Relaxed surfaces of Au2Ag5In5S12O48 (P-1)

Miller indices refer to the conventional cell with roughly a = 8.3 Å, b = 16.1 Å, c = 7.8 Å, alpha = 90.5°, beta = 95.0°, gamma = 90.3°. A slab's termination, or an adsorbate's site, needn't be the most stable one. Unless it was free, the lattice is the bulk crystal's, which may come from another functional.

A (001) slab (10 Ag, 4 Au, 10 In, 96 O and 24 S atoms), relaxed in r2SCAN with the first 62 atoms held:
144
Lattice="8.2143 0 0 -0.3698 16.0672 0 0 0 29.9148" pbc="T T F"
O 5.491 10.453 11.515
O 5.343 15.816 11.578
O 1.599 2.5 11.709
O 5.581 5.159 11.908
O 3.493 11.496 12.35
O 7.827 8.951 12.48
S 4.524 10.463 12.616
O 7.824 11.866 12.637
O 7.623 14.268 12.574
O 3.892 0.787 12.732
O 8.006 1.252 12.683
S 0.625 7.884 12.714
O 3.834 9.095 12.678
S 0.388 13.152 12.697
O 3.732 14.444 12.715
O 8.008 3.66 12.791
O -0.088 6.579 12.776
S 4.499 15.733 12.792
S 0.667 2.445 12.862
O 4.082 3.622 13.007
S 4.771 4.972 13.156
O 3.75 6.008 13.218
O 1.34 8.112 13.937
O 5.09 10.645 13.94
O 1.099 13.241 13.947
O 5.24 15.775 14.045
O 1.314 2.398 14.152
O 5.593 4.913 14.352
Ag 7.173 10.631 14.835
Ag 3.239 12.979 14.801
Ag 3.334 7.746 14.957
Au 7.256 15.78 14.957
Ag 3.429 2.514 15.114
Ag 7.709 4.861 15.08
O 1.075 10.579 15.563
O 5.355 13.094 15.762
O 1.058 15.785 15.87
O 5.57 2.252 15.967
O 1.578 4.847 15.974
O 5.328 7.38 15.978
O 2.919 9.485 16.697
S 1.897 10.521 16.759
O 2.586 11.87 16.908
O 6.756 8.913 17.139
O 6.875 11.832 17.124
S 6.002 13.048 17.053
S 1.8 15.827 17.123
O 2.936 1.048 17.2
S 6.281 2.341 17.218
O 2.834 6.397 17.237
S 6.044 7.609 17.2
O 6.877 14.241 17.231
O 2.776 14.706 17.183
O 7.26 1.225 17.341
O 7.059 3.627 17.277
S 2.144 5.03 17.299
O 7.056 6.541 17.435
O 3.175 3.997 17.565
O 1.087 10.333 18.006
O 5.07 12.992 18.206
O 0.955 15.744 18.336
O 1.177 5.039 18.4
Ag 7.297 10.874 7.613
Ag 2.992 2.811 7.883
O 1.299 10.589 7.95
O 1.898 15.937 8.026
Au 0.528 1.005 8.121
O 5.865 12.919 8.097
O 5.496 2.785 8.347
O 5.523 7.501 8.336
O 1.964 4.82 8.381
O 3.291 9.795 9.109
S 2.161 10.692 9.128
O 2.638 12.128 9.228
O 7.176 1.379 9.402
O 6.901 9.144 9.448
S 6.369 13.201 9.42
S 6.356 2.682 9.494
S 6.251 7.783 9.521
O 7 14.565 9.464
S 2.349 15.952 9.461
O 7.313 3.803 9.6
O 3.045 6.566 9.579
O 3.304 14.871 9.645
O 3.402 1.203 9.654
S 2.448 5.183 9.707
O 7.33 6.807 9.839
O 7.438 12.209 9.757
O 3.518 4.227 10.115
O 1.372 10.428 10.397
O 1.253 15.848 10.447
O 5.368 13.13 10.509
O 5.688 2.52 10.801
O 1.421 5.179 10.754
O 5.417 7.762 10.811
In 3.306 13.11 10.943
In 7.603 10.472 11.004
Au 3.447 7.856 11.101
In 7.391 15.832 11.125
In 7.565 5.195 11.243
In 3.669 2.458 11.378
O 1.469 7.883 11.461
O 1.271 13.23 11.511
O 5.405 2.324 18.412
O 5.188 7.595 18.455
In 2.987 13.08 18.566
In 7.316 10.375 18.659
Au 3.207 7.663 18.77
In 7.11 15.67 18.84
In 7.292 5.003 18.909
In 3.395 2.239 18.978
O 1.233 7.757 19.093
O 0.966 13.044 19.136
O 5.054 15.679 19.237
O 5.256 10.316 19.28
O 1.408 2.483 19.581
O 5.333 5.139 19.711
O 3.099 11.232 19.784
O 7.528 8.721 20.068
O 3.459 0.513 20.229
O 7.458 3.297 20.15
S 0.367 7.724 20.346
O 3.599 8.905 20.339
S 4.177 10.337 20.258
O 7.572 11.697 20.294
O 7.371 14.102 20.296
O 3.476 14.204 20.312
O 7.949 0.956 20.439
O 7.959 6.38 20.445
S 0.122 12.979 20.361
S 4.159 15.563 20.428
S 0.307 2.31 20.545
O 4.105 3.3 20.706
S 4.494 4.723 20.873
O 3.29 5.567 20.878
O 1.092 8.031 21.561
O 4.538 10.664 21.626
O 0.885 13.029 21.596
O 4.81 15.654 21.694
O 0.679 2.595 21.93
Ag 3.094 12.61 22.047
O 5.216 4.893 22.152
Ag 3.226 7.394 22.184
Ag 7.038 3.763 22.593

A (001) slab (10 Ag, 4 Au, 10 In, 96 O and 24 S atoms), relaxed in r2SCAN with the first 62 atoms held:
144
Lattice="8.2143 0 0 -0.3698 16.0672 0 0 0 29.9841" pbc="T T F"
O 5.491 10.453 11.55
O 5.343 15.816 11.613
O 1.599 2.5 11.744
O 5.581 5.159 11.943
O 3.493 11.496 12.384
O 7.827 8.951 12.515
O 7.623 14.268 12.608
O 8.006 1.252 12.718
S 0.625 7.884 12.749
O 3.834 9.095 12.712
S 4.524 10.463 12.651
O 7.824 11.866 12.672
S 0.388 13.152 12.731
O 3.732 14.444 12.749
O 3.892 0.787 12.766
O 8.008 3.66 12.825
O -0.088 6.579 12.81
S 4.499 15.733 12.826
S 0.667 2.445 12.896
O 4.082 3.622 13.042
S 4.771 4.972 13.191
O 3.75 6.008 13.252
O 1.34 8.112 13.971
O 5.09 10.645 13.975
O 1.099 13.241 13.982
O 5.24 15.775 14.08
O 1.314 2.398 14.187
O 5.593 4.913 14.386
Ag 3.239 12.979 14.835
Ag 7.173 10.631 14.87
Ag 3.334 7.746 14.992
Au 7.256 15.78 14.992
Ag 3.429 2.514 15.149
Ag 7.709 4.861 15.114
O 1.075 10.579 15.598
O 5.355 13.094 15.797
O 1.058 15.785 15.904
O 5.57 2.252 16.002
O 1.578 4.847 16.009
O 5.328 7.38 16.013
O 2.919 9.485 16.732
S 1.897 10.521 16.793
O 2.586 11.87 16.942
S 6.002 13.048 17.088
O 2.936 1.048 17.235
S 6.044 7.609 17.235
O 6.756 8.913 17.174
O 6.875 11.832 17.159
O 2.776 14.706 17.218
S 1.8 15.827 17.158
S 6.281 2.341 17.253
O 7.059 3.627 17.312
S 2.144 5.03 17.334
O 2.834 6.397 17.272
O 6.877 14.241 17.266
O 7.26 1.225 17.376
O 7.056 6.541 17.47
O 3.175 3.997 17.6
O 1.087 10.333 18.041
O 5.07 12.992 18.241
O 1.177 5.039 18.434
O 0.955 15.744 18.371
Ag 3.452 13.672 7.59
Ag 7.558 10.167 7.653
O 1.485 10.806 7.792
Au 0.43 0.759 8.106
O 5.654 13.19 8.113
O 1.892 15.731 8.112
O 5.51 7.586 8.347
O 5.682 2.711 8.378
O 1.805 4.927 8.469
O 3.373 9.953 9.092
S 2.216 10.803 9.066
O 2.654 12.266 9.274
S 6.305 13.165 9.415
O 7.199 1.212 9.53
O 7.188 11.958 9.484
S 2.336 15.968 9.536
O 3.292 1.24 9.628
S 6.442 2.581 9.57
O 3.012 6.608 9.618
S 6.235 7.714 9.562
O 6.998 9.034 9.562
O 7.148 14.377 9.591
S 2.395 5.197 9.738
O 7.476 3.623 9.758
O 7.243 6.656 9.801
O 3.368 14.935 9.788
O 3.499 4.265 10.093
O 1.321 10.48 10.225
O 1.262 15.804 10.535
O 5.365 13.082 10.556
O 5.695 2.463 10.845
O 5.406 7.734 10.838
O 1.462 5.215 10.891
In 7.588 10.482 11.048
Au 3.435 7.827 11.145
In 3.318 13.168 11.079
In 7.394 15.849 11.161
In 3.657 2.527 11.327
In 7.593 5.139 11.28
O 1.461 7.938 11.487
O 1.256 13.186 11.529
O 5.421 2.352 18.462
O 5.187 7.557 18.492
In 7.315 10.398 18.713
In 2.983 13.046 18.682
Au 3.201 7.675 18.778
In 3.391 2.29 18.923
In 7.267 4.993 18.917
In 7.129 15.648 18.884
O 1.226 7.719 19.132
O 0.947 13.053 19.133
O 5.235 10.27 19.189
O 1.354 2.469 19.416
O 5.112 15.824 19.449
O 5.33 5.072 19.818
O 3.234 11.318 19.984
O 3.319 0.519 20.092
O 7.577 8.729 20.17
O 3.54 8.924 20.293
S 4.268 10.323 20.293
O 7.557 11.717 20.316
O 7.356 14.117 20.304
O 7.588 3.407 20.352
S 0.397 7.712 20.402
S 0.134 12.994 20.4
O 3.523 14.26 20.374
O 7.963 1.02 20.491
S 0.407 2.329 20.538
O 7.933 6.361 20.478
S 4.06 15.629 20.474
O 4.004 3.283 20.772
S 4.592 4.646 21.047
O 3.48 5.579 21.272
O 1.153 7.902 21.615
O 4.795 10.393 21.622
O 0.903 13.059 21.595
O 4.463 15.955 21.83
O 1.035 2.564 21.851
O 5.464 4.564 22.22
Ag 3.48 7.658 22.2
Ag 3.104 1.523 22.339
Ag 7.755 4.78 22.33

A (10-1) slab (10 Ag, 4 Au, 10 In, 96 O and 24 S atoms), relaxed in r2SCAN with the first 63 atoms held:
144
Lattice="11.0022 0 0 -0.476 16.0644 0 0 0 25.524" pbc="T T F"
O 1.15 3.962 10.539
O 9.751 13.399 10.48
O 0.849 14.573 10.463
O 1.22 6.879 10.608
O 0.768 9.245 10.565
O 10.19 2.563 10.652
O 9.956 7.691 10.746
S 0.111 13.378 10.961
S 0.566 2.676 11.057
S 0.314 7.943 11.125
In 2.174 10.722 11.24
Ag 7.562 13.267 11.259
In 2.544 0.007 11.389
Ag 7.808 8.039 11.389
Ag 8.053 2.811 11.519
In 2.439 5.356 11.538
S 4.299 8.135 11.653
S 4.047 13.402 11.721
S 4.502 2.7 11.817
O 5.659 8.387 12.032
O 5.426 13.515 12.126
O 3.845 6.833 12.213
O 3.393 9.199 12.17
O 3.463 12.116 12.239
O 3.764 1.505 12.315
O 5.864 2.679 12.298
O 3.242 14.517 12.294
O 3.808 3.915 12.352
O 0.241 13.348 12.439
O 0.778 2.673 12.527
O 0.563 7.961 12.622
O 8.693 9.814 12.902
O 1.023 10.685 13.072
O 0.89 16.048 13.135
O 8.568 12.203 13.246
O 6.565 10.888 13.348
O 8.86 15.044 13.267
O 9.165 1.389 13.386
O 9.552 4.344 13.436
O 7.287 5.165 13.386
O 1.43 5.4 13.378
O 9.047 6.738 13.398
O 7.173 0.034 13.497
S 7.987 10.852 13.638
S 8.576 0.101 13.883
S 8.611 5.373 13.944
Au 5.089 0.014 14.24
Ag 5.166 5.164 14.188
Au 10.352 8.046 14.24
In 10.034 13.427 14.164
In 10.67 2.665 14.316
Ag 4.536 10.928 14.292
S 1.091 10.719 14.536
S 1.125 15.991 14.596
S 1.715 5.24 14.841
O 0.15 11.748 15.043
O 2.528 16.058 14.983
O 3.137 5.204 15.132
O 0.655 9.354 15.081
O 2.415 10.927 15.094
O 0.537 14.703 15.093
O 0.842 1.048 15.213
O 1.134 3.889 15.233
O 7.48 0.047 6.921
O 6.999 10.844 7.019
O 7.22 5.395 7.073
O 4.103 9.459 7.537
O 3.938 11.883 7.515
O 4.173 1.231 7.605
O 4.176 6.609 7.619
O 3.707 14.869 7.612
O 4.182 4.188 7.663
O 1.947 10.515 7.669
O 2.097 0.005 7.76
O 2.115 5.42 7.799
S 3.336 10.63 8.085
S 3.506 0.016 8.158
S 3.502 5.399 8.234
Au 0.004 0.037 8.274
S 7.613 0.057 8.342
Au 5.473 8.06 8.29
S 7.222 10.806 8.43
In 5.433 2.717 8.537
S 7.424 5.437 8.486
Ag -0.202 10.74 8.512
In 5.039 13.408 8.502
Ag 0.013 5.404 8.694
O 9.002 0.067 8.877
O 8.604 10.905 8.903
O 6.94 1.272 8.976
O 8.801 5.453 8.977
O 6.48 14.896 8.984
O 6.809 6.735 9.107
O 6.726 9.473 9.055
O 6.454 11.925 9.144
O 6.742 4.267 9.19
O 3.709 0.031 9.629
O 3.472 10.704 9.56
O 3.652 5.382 9.699
O 4.067 8.087 10.22
O 3.866 13.416 10.244
O 4.386 2.707 10.341
O 0.813 12.159 10.414
O 1.362 1.561 10.483
O 8.271 10.685 15.099
O 8.795 0.038 15.342
O 8.695 5.401 15.403
O 0.997 6.275 15.575
O 6.252 6.957 15.83
O 9.156 8.177 15.831
O 9.414 2.721 16.02
O 8.917 13.418 15.951
O 5.855 12.056 16.371
O 6.356 1.51 16.525
O 6.174 3.948 16.473
O 3.854 13.349 16.457
O 5.95 14.5 16.522
O 4.225 2.565 16.695
Ag 2.038 8.003 16.825
Ag 1.693 13.274 16.921
O 4.174 7.489 17.026
S 5.615 7.625 17.004
O 5.928 9.097 17.004
In 7.352 10.682 16.958
S 5.2 13.281 17.041
In 7.702 0.015 17.134
Ag 2.082 2.721 17.195
S 5.608 2.69 17.154
In 7.501 5.449 17.179
S 9.495 8.148 17.329
S 9.159 13.398 17.424
S 9.542 2.754 17.509
O -0.115 8.376 17.612
O 9.044 6.841 17.845
O 10.567 13.357 17.764
O -0.08 2.837 17.945
O 8.648 9.24 17.886
O 8.924 1.499 18.048
O 8.764 3.918 18.015
O 8.459 12.191 17.967
O 8.524 14.614 18.013
O 6.239 6.929 18.186
O 5.276 13.179 18.468
O 5.816 2.742 18.571
